Relaxed structures from a DFT study of an N vacancy near the interface of SiO2 on GaN(1-100)

They can include metastable forms and reference structures, such as a clean host or a free molecule. Learned potentials proposed many of the starting structures, and made any amorphous part.

A periodic cell (Ga80H4N79O70Si35, charge +1), relaxed in r2SCAN:
268
Lattice="12.7344 0 0 0 10.3688 0 -0.7418 0.9081 25.2844" pbc="T T T"
N 10.881 4.72 0.407
Ga 10.879 2.749 0.585
N 4.553 4.837 0.625
Ga 10.908 7.943 0.647
N 10.832 9.9 0.642
Ga 1.401 2.801 0.699
N 7.699 4.609 0.681
N 1.377 4.752 0.669
Ga 1.359 8.039 0.68
Ga 7.713 8.011 0.672
N 4.515 10.002 0.734
Ga 4.572 2.892 0.802
Ga 4.521 8.033 0.792
Ga 7.709 2.694 0.91
O 1.39 9.981 0.858
N 7.653 9.982 0.863
N 12.507 2.181 1.542
Ga 9.317 5.367 1.54
Ga 12.455 5.424 1.478
Ga 12.439 0.242 1.567
Ga 6.157 5.424 1.646
Ga 2.952 5.479 1.603
N 9.315 7.318 1.608
N 12.516 7.38 1.599
Ga 9.303 0.211 1.709
Ga 2.961 0.288 1.732
N 2.961 2.22 1.682
N 9.378 2.156 1.703
N 2.901 7.425 1.683
N 6.133 7.372 1.668
Ga 6.099 0.257 1.79
N 6.081 2.195 1.801
N 12.486 4.782 3.342
Ga 12.493 2.824 3.415
N 2.953 4.806 3.429
N 9.328 4.774 3.405
Ga 12.502 8.005 3.448
N 12.488 9.969 3.408
Ga 9.345 2.822 3.508
Ga 2.948 2.853 3.516
N 6.134 4.795 3.477
Ga 2.925 8.021 3.523
Ga 6.135 7.995 3.516
Ga 9.324 7.969 3.46
N 9.319 9.928 3.506
N 2.949 9.977 3.512
Ga 6.128 2.845 3.59
N 6.11 9.948 3.565
Ga 1.332 5.426 4.345
Ga 10.921 5.414 4.347
Ga 1.327 0.246 4.389
Ga 7.736 0.224 4.437
Ga 10.919 0.223 4.397
N 1.336 2.201 4.372
N 4.521 2.2 4.448
N 7.75 2.183 4.428
N 10.938 2.18 4.392
Ga 4.534 5.436 4.403
Ga 7.748 5.418 4.387
N 1.334 7.377 4.414
N 4.524 7.381 4.422
N 7.738 7.364 4.408
N 10.927 7.364 4.385
Ga 4.525 0.246 4.466
Ga 1.345 2.832 6.223
Ga 10.922 2.826 6.232
N 1.348 4.787 6.187
N 4.545 4.791 6.232
N 7.745 4.78 6.22
N 10.921 4.781 6.192
Ga 10.934 8.003 6.239
N 1.351 9.968 6.216
N 10.926 9.958 6.224
Ga 4.539 2.839 6.274
Ga 7.748 2.826 6.263
Ga 1.353 8.013 6.26
Ga 4.532 8.012 6.273
Ga 7.739 8.005 6.256
N 4.532 9.962 6.27
N 7.735 9.958 6.256
N 2.935 2.191 7.138
N 12.5 2.186 7.147
Ga 2.937 5.428 7.14
Ga 12.501 5.422 7.148
N 6.148 2.191 7.157
N 9.338 2.188 7.17
Ga 6.151 5.422 7.153
Ga 9.339 5.416 7.152
N 2.938 7.38 7.199
N 6.134 7.372 7.165
N 9.344 7.367 7.151
N 12.515 7.374 7.199
Ga 2.933 10.605 7.167
Ga 6.136 10.603 7.165
Ga 9.338 10.6 7.157
Ga 12.507 10.6 7.162
Ga -0.237 2.83 8.981
Ga 2.95 2.832 8.968
Ga 6.156 2.836 8.992
Ga 9.331 2.829 9.018
N -0.231 4.787 8.985
N 2.945 4.789 8.967
N 6.16 4.788 8.988
N 9.342 4.779 8.989
Ga 6.133 8.01 9.011
Ga 9.358 8.011 8.988
N -0.217 9.96 8.988
N 2.946 9.965 8.989
N 6.135 9.96 8.982
N 9.339 9.966 8.984
Ga -0.192 8.012 9.06
Ga 2.945 8.02 9.063
N 1.358 2.172 9.854
N 4.555 2.18 9.86
N 7.731 2.206 9.947
N 10.921 2.194 9.934
Ga 1.361 5.45 9.909
Ga 4.548 5.435 9.878
Ga 7.759 5.401 9.937
Ga 10.919 5.408 9.949
N 7.755 7.353 9.86
N 10.941 7.362 9.947
Ga 1.368 10.576 9.938
Ga 4.541 10.588 9.911
Ga 7.727 10.619 9.878
Ga 10.933 10.604 9.909
N 4.54 7.385 9.981
N 1.389 7.395 10.077
Ga 1.373 2.866 11.634
Ga 7.771 8.029 11.647
Ga 4.547 2.841 11.663
N 1.358 4.829 11.716
N 4.556 4.799 11.679
N 10.942 9.949 11.722
N 4.527 9.954 11.728
N 7.718 9.974 11.674
Ga 7.708 2.83 11.814
Ga 10.934 2.844 11.775
N 7.783 4.772 11.795
N 10.903 4.792 11.798
Ga 10.954 8.001 11.773
N 1.381 9.929 11.759
Ga 4.571 8.02 11.852
Ga 1.408 8.01 12.021
N 2.946 2.221 12.517
N -0.169 2.144 12.604
N 9.332 2.143 12.641
N 6.249 7.33 12.612
Ga 9.321 10.579 12.596
N 6.086 2.136 12.719
Ga -0.218 5.367 12.748
Ga 2.979 5.41 12.66
Ga 6.143 5.374 12.655
N 9.321 7.418 12.651
Ga -0.209 10.544 12.692
Ga 6.13 10.542 12.667
Ga 2.956 10.609 12.722
Ga 9.341 5.437 12.808
N -0.245 7.32 12.909
N 3.1 7.367 13.118
H 9.361 2.419 13.625
Si 0.034 2.759 14.234
Si 2.891 2.857 14.162
O 2.88 4.445 14.161
O 5.989 4.405 14.185
O 6.097 9.536 14.192
O 9.17 9.77 14.194
H 2.884 10.268 14.197
Si 5.756 2.833 14.326
O -0.186 4.342 14.251
Si 6.379 7.963 14.259
Si 9.225 8.175 14.261
O -0.229 9.618 14.271
Si 12.156 8.076 14.517
O 9.483 5.041 14.586
O 1.503 2.289 14.774
O 4.272 2.347 14.82
Si 3.642 7.483 14.899
O 7.836 7.594 14.895
O 10.613 7.747 14.949
O 11.638 1.935 15.044
O 5.218 7.077 14.955
O 6.683 2.148 15.426
O 3.699 8.917 15.707
O 0.191 7.395 15.758
O 2.873 6.447 15.868
Si 9.378 4.731 16.16
O 7.923 4.139 16.504
Si 11.386 2.319 16.588
O 10.416 3.577 16.619
Si 7.287 2.707 16.81
O 8.26 1.483 17.149
O 0.071 2.728 17.234
O 9.615 5.908 17.246
Si 3.942 9.166 17.307
O 10.805 1.067 17.422
Si 0.139 7.596 17.377
Si 2.816 6.421 17.497
O 0.472 9.166 17.591
O 2.865 10.312 17.712
O 1.272 6.586 17.952
O 3.649 7.721 18.001
O 5.356 9.607 18.003
O 6.307 2.968 18.054
Si 9.387 1.114 18.201
O 3.467 5.109 18.18
O 11.514 7.314 18.182
Si 1.486 10.008 18.507
Si 10.152 6.565 18.614
Si 0.455 2.524 18.784
O 9.097 10.068 18.844
O 0.832 0.986 19.071
O 1.674 3.474 19.109
O 8.997 7.548 19.165
O 9.424 2.287 19.323
Si 3.138 4.017 19.337
O 4.174 2.789 19.389
Si 5.766 2.565 19.507
Si 5.712 9.848 19.593
O 11.973 2.985 19.725
O 1.86 9.058 19.744
O 6.093 1.029 19.835
O 10.469 5.622 19.922
Si 8.637 8.935 19.874
O 7.022 9.011 20.088
Si 10.62 2.451 20.403
O 4.399 9.533 20.518
O 6.404 3.439 20.727
O 3.159 4.643 20.824
Si 2.997 8.78 20.831
O 3.295 7.216 20.911
O 10.941 0.978 20.956
O 8.182 5.361 21.136
O 5.491 5.845 21.223
O 9.537 9.125 21.241
Si 9.783 5.115 21.306
O 10.124 3.537 21.484
Si 6.711 4.81 21.52
Si 3.892 5.877 21.52
O -0.525 9.147 21.791
Si 10.803 9.985 21.799
O 2.244 9.22 22.202
O 10.351 5.803 22.699
Si 0.743 9.426 22.778
O 0.685 11.08 22.986
O 6.729 4.695 23.148
O 3.479 5.775 23.099
O 10.652 10.514 23.325
Si 1.652 1.629 23.819
O 8.224 11.046 23.812
O 5.367 11.091 23.846
O 8.265 6.646 23.951
Si 9.873 6.494 24.091
O 5.615 6.82 24.121
Si 6.899 5.869 24.236
O 0.598 8.685 24.187
Si 9.758 1.061 24.279
O 1.001 2.969 24.319
Si 3.959 1.328 24.44
O 10.072 2.631 24.356
Si 4.026 6.611 24.356
O 10.459 7.95 24.361
H 7.002 8.743 24.444
Si 6.838 1.162 24.502
O 4.007 2.927 24.503
O 3.445 8.085 24.508
O 6.896 2.736 24.627
H 0.673 5.976 24.981

A periodic cell (Ga80H4N79O70Si35, charge -1), relaxed in r2SCAN:
268
Lattice="12.7344 0 0 0 10.3688 0 -0.7418 0.9081 25.2844" pbc="T T T"
O 2.147 10.288 0.188
Ga 1.48 2.641 0.434
N 10.883 4.614 0.407
Ga 10.977 2.628 0.61
N 1.387 4.666 0.622
N 4.568 4.888 0.649
N 7.698 4.598 0.699
Ga 10.904 7.871 0.69
Ga 7.725 8.015 0.669
Ga 4.49 8.107 0.721
Ga 1.176 8.34 0.725
N 10.779 9.815 0.669
N 4.74 10.064 0.66
Ga 4.663 2.95 0.851
N 7.741 9.987 0.85
Ga 7.787 2.689 0.956
N 12.613 2.032 1.517
Ga 9.34 5.321 1.544
Ga 12.477 5.322 1.471
Ga 2.903 5.528 1.541
Ga 12.589 10.339 1.522
Ga 3.183 0.363 1.643
N 3.048 2.276 1.65
N 9.284 7.265 1.633
N 6.119 7.401 1.649
N 2.851 7.493 1.611
Ga 9.361 0.184 1.738
Ga 6.167 5.461 1.652
N 12.442 7.22 1.658
Ga 6.204 0.264 1.777
N 9.451 2.126 1.752
N 6.175 2.203 1.852
Ga 12.549 2.728 3.35
N 9.339 4.744 3.425
N 12.505 4.693 3.36
N 2.959 4.829 3.402
Ga 2.92 8.025 3.446
Ga 12.496 7.958 3.439
N 2.981 9.993 3.427
Ga 9.393 2.795 3.533
Ga 2.963 2.872 3.462
N 6.148 4.804 3.489
Ga 9.334 7.935 3.465
Ga 6.138 8.001 3.491
N 9.332 9.894 3.543
N 12.474 9.915 3.508
Ga 6.171 2.851 3.614
N 6.143 9.951 3.567
Ga 1.351 0.218 4.339
Ga 1.34 5.403 4.318
Ga 10.951 5.371 4.334
Ga 7.757 0.211 4.444
Ga 10.935 0.194 4.421
Ga 4.538 0.253 4.426
N 10.982 2.148 4.413
N 1.386 2.174 4.366
N 4.54 2.209 4.441
Ga 4.53 5.448 4.373
Ga 7.764 5.412 4.384
N 10.923 7.318 4.418
N 1.355 7.356 4.406
N 4.521 7.393 4.403
N 7.732 7.354 4.418
N 7.786 2.171 4.463
Ga 1.363 2.815 6.192
Ga 10.95 2.807 6.226
N 1.36 4.773 6.187
N 4.55 4.793 6.224
N 7.754 4.774 6.234
N 10.932 4.761 6.207
Ga 1.365 8.002 6.229
Ga 4.533 8.011 6.241
Ga 7.744 7.997 6.248
Ga 10.939 7.985 6.236
N 1.378 9.957 6.207
Ga 4.547 2.838 6.253
Ga 7.769 2.82 6.272
N 7.743 9.949 6.277
N 10.925 9.937 6.27
N 4.54 9.964 6.251
N 2.95 2.187 7.141
Ga 2.943 5.423 7.123
Ga 6.154 5.421 7.137
Ga 9.352 5.405 7.145
Ga 12.515 5.409 7.135
Ga -0.206 10.583 7.143
Ga 2.945 10.601 7.147
Ga 6.138 10.6 7.15
N -0.208 2.171 7.154
N 6.155 2.189 7.162
N 9.358 2.179 7.188
N -0.203 7.362 7.203
N 2.947 7.375 7.198
N 6.131 7.371 7.164
N 9.345 7.355 7.165
Ga 9.345 10.591 7.167
Ga -0.224 2.823 8.97
Ga 2.954 2.83 8.954
Ga 6.159 2.835 8.983
Ga 9.342 2.825 9.016
N -0.224 4.781 8.991
N 2.949 4.788 8.967
N 6.162 4.788 8.988
N 9.348 4.774 8.999
Ga -0.185 8.006 9.046
Ga 2.95 8.018 9.045
Ga 6.132 8.009 8.996
Ga 9.36 8.006 8.984
N -0.206 9.954 8.991
N 2.953 9.963 8.987
N 6.135 9.96 8.982
N 9.34 9.96 9.005
N 1.368 2.17 9.862
N 4.559 2.181 9.863
N 7.735 2.205 9.95
N 10.933 2.191 9.942
Ga 1.366 5.447 9.902
Ga 4.55 5.436 9.867
Ga 7.761 5.4 9.925
Ga 10.926 5.404 9.943
N 7.752 7.352 9.862
Ga 1.376 10.574 9.929
Ga 4.543 10.589 9.901
Ga 7.726 10.618 9.873
Ga 10.942 10.599 9.901
N 4.541 7.386 9.982
N 10.947 7.358 9.951
N 1.397 7.392 10.081
Ga 1.375 2.866 11.633
Ga 7.766 8.03 11.642
Ga 4.544 2.844 11.655
N 1.359 4.83 11.72
N 4.554 4.803 11.677
N 10.945 9.948 11.725
N 4.526 9.957 11.727
N 7.714 9.975 11.677
Ga 7.71 2.831 11.804
Ga 10.939 2.843 11.773
N 7.781 4.773 11.794
N 10.903 4.791 11.805
Ga 4.568 8.022 11.841
Ga 10.953 8 11.767
N 1.383 9.931 11.761
Ga 1.407 8.01 12.008
N 2.947 2.224 12.524
N -0.165 2.145 12.617
N 9.333 2.144 12.641
Ga 6.142 5.377 12.646
N 6.244 7.333 12.614
Ga 9.321 10.579 12.588
N 6.084 2.14 12.713
Ga -0.218 5.366 12.748
Ga 2.98 5.416 12.656
N 9.317 7.417 12.65
Ga -0.207 10.544 12.689
Ga 6.127 10.545 12.663
Ga 2.957 10.61 12.72
Ga 9.336 5.435 12.806
N -0.245 7.321 12.912
N 3.099 7.374 13.118
H 9.358 2.42 13.625
Si 0.037 2.761 14.246
Si 2.896 2.864 14.164
O 5.988 4.412 14.182
O 2.887 4.451 14.159
O 6.088 9.54 14.193
O 9.166 9.773 14.19
H 2.89 10.274 14.198
Si 5.758 2.838 14.315
O -0.192 4.343 14.259
Si 6.37 7.968 14.258
Si 9.218 8.176 14.255
O -0.235 9.62 14.272
Si 12.149 8.078 14.515
O 9.442 5.03 14.588
O 1.508 2.305 14.791
O 4.277 2.355 14.823
Si 3.631 7.492 14.9
O 7.827 7.602 14.894
O 10.604 7.746 14.945
O 5.209 7.085 14.959
O 11.655 1.927 15.064
O 6.692 2.15 15.405
O 3.687 8.916 15.726
O 0.173 7.404 15.765
O 2.845 6.452 15.85
Si 9.35 4.715 16.163
O 7.899 4.126 16.533
Si 11.359 2.296 16.605
O 10.391 3.558 16.599
Si 7.239 2.7 16.819
O 8.184 1.465 17.187
O 9.593 5.895 17.241
O 0.017 2.696 17.304
Si 3.91 9.147 17.337
O 10.735 1.034 17.39
Si 0.107 7.588 17.387
Si 2.781 6.402 17.48
O 0.444 9.15 17.626
O 2.824 10.289 17.73
O 1.237 6.563 17.94
O 6.202 2.971 18.013
O 3.626 7.685 17.999
O 5.316 9.592 18.038
O 3.41 5.066 18.129
Si 9.342 1.112 18.214
O 11.474 7.305 18.174
Si 10.105 6.567 18.614
Si 1.464 9.973 18.558
Si 0.421 2.486 18.854
O 9.054 10.082 18.888
O 0.799 0.946 19.117
O 1.65 3.434 19.136
O 8.938 7.56 19.119
O 9.419 2.325 19.284
Si 3.086 4.053 19.364
Si 5.746 2.596 19.512
O 4.158 2.865 19.495
Si 5.667 9.876 19.629
O 6.086 1.056 19.802
O 11.951 2.935 19.813
O 1.87 9.003 19.76
O 10.42 5.635 19.922
Si 8.592 8.924 19.894
O 6.977 9.022 20.111
Si 10.553 2.444 20.44
O 4.346 9.639 20.549
O 6.468 3.456 20.683
O 3.029 4.813 20.776
Si 2.95 8.887 20.945
O 10.759 0.969 21.008
O 3.35 7.353 21.107
O 8.147 5.423 21.16
O 5.442 5.808 21.195
O 9.516 9.05 21.241
Si 9.743 5.137 21.323
O 10.032 3.55 21.478
Si 6.689 4.817 21.527
Si 3.861 5.927 21.567
O -0.526 9.212 21.752
Si 10.76 9.945 21.823
O 2.135 9.396 22.227
O 10.369 5.784 22.695
Si 0.643 9.611 22.853
O 0.451 0.882 23.057
O 6.674 4.657 23.141
O 3.489 5.73 23.14
O 2.889 1.407 23.443
O 10.656 10.373 23.367
O 8.305 11.014 23.752
O 5.577 11.209 23.758
O 8.272 6.545 23.933
Si 1.392 1.706 24.084
Si 9.878 6.417 24.123
O 5.634 6.798 24.112
O 0.509 8.798 24.225
Si 9.816 0.972 24.319
Si 6.892 5.816 24.252
Si 4.204 1.48 24.373
O 10.206 2.529 24.36
Si 4.043 6.616 24.373
O 10.43 7.877 24.395
H 7.04 8.713 24.446
Si 6.993 1.203 24.498
O 3.477 8.098 24.454
O 4.37 3.057 24.596
O 7.2 2.765 24.663
H 0.638 5.99 24.97

A periodic cell (Ga80H4N79O70Si35, charge +3), relaxed in HSE06:
268
Lattice="12.7344 0 0 0 10.3688 0 -0.7418 0.9081 25.2844" pbc="T T T"
N 10.911 4.706 0.389
Ga 1.433 2.747 0.633
Ga 10.923 2.731 0.566
N 1.413 4.71 0.633
N 4.587 4.821 0.615
N 10.908 9.877 0.647
N 7.722 4.614 0.662
Ga 10.932 7.927 0.663
Ga 7.761 8.013 0.669
N 4.605 10 0.684
Ga 4.635 2.871 0.778
Ga 4.586 8.038 0.765
O 1.415 9.901 0.849
N 7.742 9.989 0.848
Ga 7.768 2.694 0.882
Ga 1.396 8.072 1.087
N 12.561 2.162 1.519
Ga 9.343 5.353 1.537
Ga 12.483 5.357 1.474
Ga 12.469 0.237 1.59
N 2.994 2.196 1.606
Ga 2.992 5.421 1.599
Ga 6.193 5.418 1.644
N 9.355 7.306 1.604
N 12.528 7.327 1.628
N 6.173 7.369 1.648
Ga 9.366 0.211 1.716
Ga 3.042 0.275 1.671
N 9.435 2.154 1.687
N 2.992 7.384 1.709
Ga 6.176 0.248 1.777
N 6.143 2.184 1.769
N 12.518 4.762 3.332
Ga 12.535 2.806 3.413
N 2.984 4.779 3.413
N 9.358 4.762 3.391
N 12.528 9.946 3.408
Ga 2.979 2.826 3.483
Ga 9.385 2.811 3.502
N 6.168 4.783 3.46
Ga 6.177 7.985 3.511
Ga 9.352 7.96 3.466
Ga 12.508 7.99 3.522
N 6.156 9.937 3.541
N 9.365 9.918 3.5
N 2.993 9.964 3.46
Ga 6.173 2.832 3.57
Ga 2.997 8.012 3.58
N 1.379 2.183 4.348
Ga 1.367 5.403 4.344
Ga 10.947 5.39 4.35
Ga 1.378 0.232 4.38
Ga 4.57 0.237 4.446
Ga 7.775 0.214 4.434
Ga 10.953 0.214 4.409
N 4.556 2.187 4.408
N 7.788 2.172 4.409
N 10.979 2.168 4.378
Ga 4.571 5.412 4.399
Ga 7.779 5.405 4.385
N 10.943 7.342 4.396
N 1.377 7.363 4.404
N 4.579 7.36 4.425
N 7.771 7.351 4.398
Ga 1.377 2.819 6.214
Ga 10.951 2.815 6.231
N 1.374 4.775 6.174
N 4.569 4.777 6.217
N 7.77 4.77 6.209
N 10.946 4.769 6.184
N 7.763 9.948 6.244
N 10.956 9.946 6.222
N 1.384 9.956 6.198
N 4.559 9.953 6.244
Ga 4.566 2.825 6.254
Ga 7.775 2.816 6.254
Ga 1.384 8.002 6.272
Ga 4.569 8.002 6.284
Ga 7.765 7.995 6.257
Ga 10.953 7.993 6.259
N -0.202 2.178 7.132
N 2.965 2.182 7.12
N 6.171 2.182 7.135
Ga -0.209 5.41 7.146
Ga 2.964 5.417 7.134
Ga 6.174 5.411 7.146
Ga 9.362 5.405 7.149
N 9.365 7.357 7.15
N 9.364 2.179 7.155
N -0.191 7.364 7.192
N 2.969 7.37 7.191
N 6.163 7.362 7.161
Ga -0.195 10.592 7.156
Ga 2.965 10.596 7.158
Ga 6.162 10.595 7.155
Ga 9.362 10.592 7.156
Ga -0.216 2.826 8.973
Ga 2.968 2.827 8.956
Ga 6.17 2.83 8.978
Ga 9.348 2.824 9.009
N -0.213 4.783 8.978
N 2.959 4.785 8.955
N 6.171 4.783 8.974
N 9.358 4.774 8.98
Ga 6.151 8.007 9.01
Ga 9.372 8.006 8.99
N -0.195 9.955 8.977
N 2.965 9.96 8.975
N 6.151 9.957 8.967
N 9.356 9.962 8.976
Ga -0.172 8.008 9.06
Ga 2.967 8.017 9.062
N 1.378 2.172 9.845
N 4.57 2.179 9.848
N 7.745 2.204 9.928
N 10.941 2.195 9.921
Ga 1.378 5.448 9.902
Ga 4.561 5.435 9.868
Ga 7.77 5.399 9.921
Ga 10.933 5.405 9.941
N 7.769 7.352 9.858
N 10.959 7.36 9.939
Ga 1.389 10.575 9.928
Ga 4.558 10.587 9.9
Ga 7.742 10.617 9.868
Ga 10.952 10.603 9.896
N 4.558 7.385 9.979
N 1.409 7.394 10.072
Ga 4.551 2.849 11.649
Ga 1.382 2.872 11.625
Ga 7.774 8.035 11.645
N 1.366 4.836 11.711
N 4.558 4.806 11.668
N 4.536 9.959 11.717
N 7.724 9.979 11.665
N 10.956 9.954 11.707
Ga 7.715 2.833 11.793
Ga 10.943 2.848 11.763
N 7.781 4.775 11.772
N 10.905 4.797 11.793
Ga 10.961 8.008 11.761
N 1.395 9.934 11.75
Ga 4.583 8.027 11.852
Ga 1.417 8.017 12.012
N 2.951 2.233 12.515
N 9.339 2.147 12.618
N -0.158 2.153 12.601
Ga 6.149 5.381 12.636
N 6.253 7.337 12.62
N 9.328 7.429 12.639
Ga 9.331 10.582 12.579
N 6.089 2.147 12.698
Ga -0.213 5.373 12.735
Ga 2.989 5.413 12.657
Ga -0.198 10.553 12.673
Ga 2.969 10.62 12.708
Ga 6.138 10.553 12.653
Ga 9.329 5.451 12.778
N -0.234 7.33 12.899
N 3.109 7.376 13.131
H 9.36 2.42 13.601
Si 0.046 2.774 14.225
Si 2.894 2.872 14.156
O -0.197 4.351 14.242
O 5.967 4.419 14.164
O 2.873 4.458 14.163
Si 9.234 8.184 14.246
O 6.09 9.556 14.181
O 9.198 9.777 14.178
H 2.901 10.273 14.19
Si 5.748 2.848 14.295
Si 6.386 7.99 14.256
O -0.224 9.633 14.256
Si 12.156 8.096 14.489
O 9.331 5.098 14.568
O 1.508 2.311 14.787
O 4.273 2.36 14.81
Si 3.643 7.502 14.901
O 7.841 7.634 14.893
O 10.625 7.748 14.933
O 11.658 1.95 15.048
O 5.22 7.134 14.983
O 6.679 2.173 15.398
O 0.206 7.457 15.753
O 3.653 8.928 15.758
O 2.899 6.471 15.906
Si 9.229 4.775 16.126
Si 11.282 2.394 16.537
O 10.231 3.567 16.498
O 7.786 4.206 16.555
Si 7.192 2.745 16.804
O 8.151 1.521 17.193
O 9.533 5.923 17.231
O -0.115 2.946 17.262
Si 3.873 9.18 17.337
O 10.737 1.131 17.389
Si 0.099 7.542 17.36
Si 2.757 6.434 17.515
O 0.508 9.073 17.742
O 2.83 10.367 17.785
O 1.195 6.498 17.935
O 6.158 2.962 18.019
O 11.456 7.32 18.129
O 3.433 7.807 18.1
O 5.274 9.597 18.059
Si 9.335 1.213 18.187
O 3.441 5.163 18.243
Si 1.402 10.149 18.445
Si 10.072 6.617 18.564
Si 0.319 2.661 18.768
O 0.622 1.067 18.938
O 9.077 10.21 18.936
O 1.641 3.455 19.076
O 8.967 7.663 19.099
O 9.405 2.453 19.235
Si 3.071 4.056 19.362
Si 5.717 2.621 19.512
O 4.122 2.856 19.502
Si 5.691 9.899 19.609
O 11.938 3.061 19.845
O 6.016 1.078 19.859
O 10.384 5.716 19.9
Si 8.6 9.01 19.866
O 1.743 9.54 20.034
O 6.989 9.064 20.093
Si 10.499 2.6 20.402
O 4.39 9.56 20.587
O 6.424 3.506 20.683
O 2.985 4.691 20.85
O 3.192 7.242 20.896
O 10.685 1.134 21.019
Si 3.053 8.802 20.957
O 8.095 5.529 21.128
O 5.38 5.841 21.202
Si 9.691 5.247 21.286
O 9.462 9.159 21.269
O -0.602 9.352 21.409
O 9.969 3.665 21.471
Si 6.664 4.876 21.501
Si 3.798 5.88 21.527
Si 0.873 9.919 21.472
Si 10.686 10.093 21.753
O 0.796 1.11 22.003
O 2.084 9.164 22.247
O 10.331 5.892 22.663
O 6.706 4.751 23.126
O 3.43 5.81 23.106
Si 1.503 1.767 23.268
O 10.813 10.482 23.322
O 2.852 0.987 23.47
O 8.371 11.017 23.805
O 5.549 11.104 23.822
O 8.285 6.682 23.974
Si 9.893 6.513 24.097
O 5.607 6.846 24.114
O 0.884 2.858 24.162
Si 6.909 5.907 24.232
Si 9.891 1.033 24.288
O 10.227 2.592 24.346
Si 4.159 1.326 24.416
Si 4.027 6.61 24.368
O 10.555 7.937 24.385
H 7.035 8.756 24.433
Si 6.996 1.167 24.493
O 4.074 2.914 24.483
O 3.39 8.066 24.514
O 7.068 2.743 24.59
H 0.705 5.941 24.95
